Relaxed crystal structures

CuRuO3 (R-3m), relaxed in r2SCAN+U:
{"group": "R-3m", "cell": {"a": 7.061, "c": 16.858}, "sites": [["Cu", "3a", 0, 0, 0], ["Cu", "9d", 0.5, 0, 0.5], ["Ru", "3b", 0, 0, 0.5], ["Ru", "9e", 0.5, 0, 0], ["O", "18h", 0.1269, 0.8731, 0.4391], ["O", "18h", 0.1395, 0.8605, 0.7055]]}
